Relaxed surfaces of LaCaCoNiAl4 (P21/m)

Miller indices refer to the conventional cell with roughly a = 8.2 Å, b = 7.0 Å, c = 5.5 Å, beta = 112.2°. A slab's termination, or an adsorbate's site, needn't be the most stable one. Unless it was free, the lattice is the bulk crystal's, which may come from another functional.

A (001) slab (16 Al, 4 Ca, 4 Co, 4 La and 4 Ni atoms), relaxed in RPBE:
32
Lattice="7.1964 0 0 0 8.2967 0 0 0 25.2134" pbc="T T F"
Ca 5.397 4.139 7.992
La 5.397 8.234 8.036
Al 0.463 2.078 9.156
Al 3.135 2.078 9.156
Al 0.487 6.174 9.21
Al 3.111 6.174 9.21
Ni 1.799 0 9.591
Co 1.799 4.1 9.624
Co 5.397 6.307 10.043
Ni 5.397 2.018 10.141
Al 4.014 4.155 10.781
Al 6.781 4.155 10.781
Al 3.978 8.28 10.885
Al 6.817 8.28 10.885
La 1.799 2.159 12.123
Ca 1.799 6.167 12.11
Ca 5.397 2.13 13.103
La 5.397 6.137 13.091
Al 0.38 0.017 14.328
Al 3.219 0.017 14.328
Al 0.416 4.142 14.432
Al 3.183 4.142 14.432
Ni 1.799 6.279 15.072
Co 1.799 1.989 15.17
Ni 5.397 0 15.623
Co 5.397 4.197 15.589
Al 4.085 2.123 16.003
Al 6.709 2.123 16.003
Al 4.061 6.219 16.057
Al 6.734 6.219 16.057
La 1.799 0.063 17.177
Ca 1.799 4.158 17.222

A (001) slab with N added as an adsorbate (16 Al, 4 Ca, 4 Co, 4 La, 1 N and 4 Ni atoms), relaxed in RPBE with the first 18 atoms held:
33
Lattice="7.1964 0 0 0 8.2967 0 0 0 25.2134" pbc="T T F"
Ca 5.397 4.139 6.742
La 5.397 8.234 6.786
Al 0.463 2.078 7.906
Al 3.135 2.078 7.906
Al 0.487 6.174 7.96
Al 3.111 6.174 7.96
Ni 1.799 0 8.341
Co 1.799 4.1 8.374
Co 5.397 6.307 8.793
Ni 5.397 2.018 8.891
Al 4.014 4.155 9.531
Al 6.781 4.155 9.531
Al 3.978 8.28 9.635
Al 6.817 8.28 9.635
La 1.799 2.159 10.873
Ca 1.799 6.167 10.86
La 5.397 6.137 11.841
Ca 5.397 2.13 11.853
Al 0.395 0.029 13.146
Al 3.172 0.026 13.136
Al 0.401 4.111 13.208
Al 3.158 4.118 13.193
Ni 1.786 6.244 13.788
Co 1.811 2.037 13.919
Co 5.367 4.175 14.359
Ni 5.387 8.281 14.365
Al 4.101 2.092 14.702
Al 4.053 6.205 14.769
Al 6.732 6.201 14.803
Al 6.693 2.117 14.891
N 1.002 2.048 15.995
Ca 1.823 4.132 16.069
La 1.823 0.076 16.171

A (001) slab with N added as an adsorbate (16 Al, 4 Ca, 4 Co, 4 La, 1 N and 4 Ni atoms), relaxed in RPBE with the first 18 atoms held:
33
Lattice="7.1964 0 0 0 8.2967 0 0 0 25.2134" pbc="T T F"
Ca 5.397 4.139 6.742
La 5.397 8.234 6.786
Al 0.463 2.078 7.906
Al 3.135 2.078 7.906
Al 0.487 6.174 7.96
Al 3.111 6.174 7.96
Ni 1.799 0 8.341
Co 1.799 4.1 8.374
Co 5.397 6.307 8.793
Ni 5.397 2.018 8.891
Al 4.014 4.155 9.531
Al 6.781 4.155 9.531
Al 3.978 8.28 9.635
Al 6.817 8.28 9.635
La 1.799 2.159 10.873
Ca 1.799 6.167 10.86
La 5.397 6.137 11.841
Ca 5.397 2.13 11.853
Al 0.388 0.015 13.102
Al 3.186 0.003 13.109
Al 0.398 4.128 13.168
Al 3.174 4.141 13.171
Co 1.786 2.029 13.787
Ni 1.848 6.249 13.816
Co 5.372 4.171 14.345
Ni 5.393 8.289 14.355
Al 4.069 2.099 14.709
Al 6.725 2.103 14.752
Al 4.114 6.214 14.771
Al 6.727 6.188 14.839
N 1.072 6.266 15.891
Ca 1.829 4.152 16.025
La 1.847 8.263 16.126
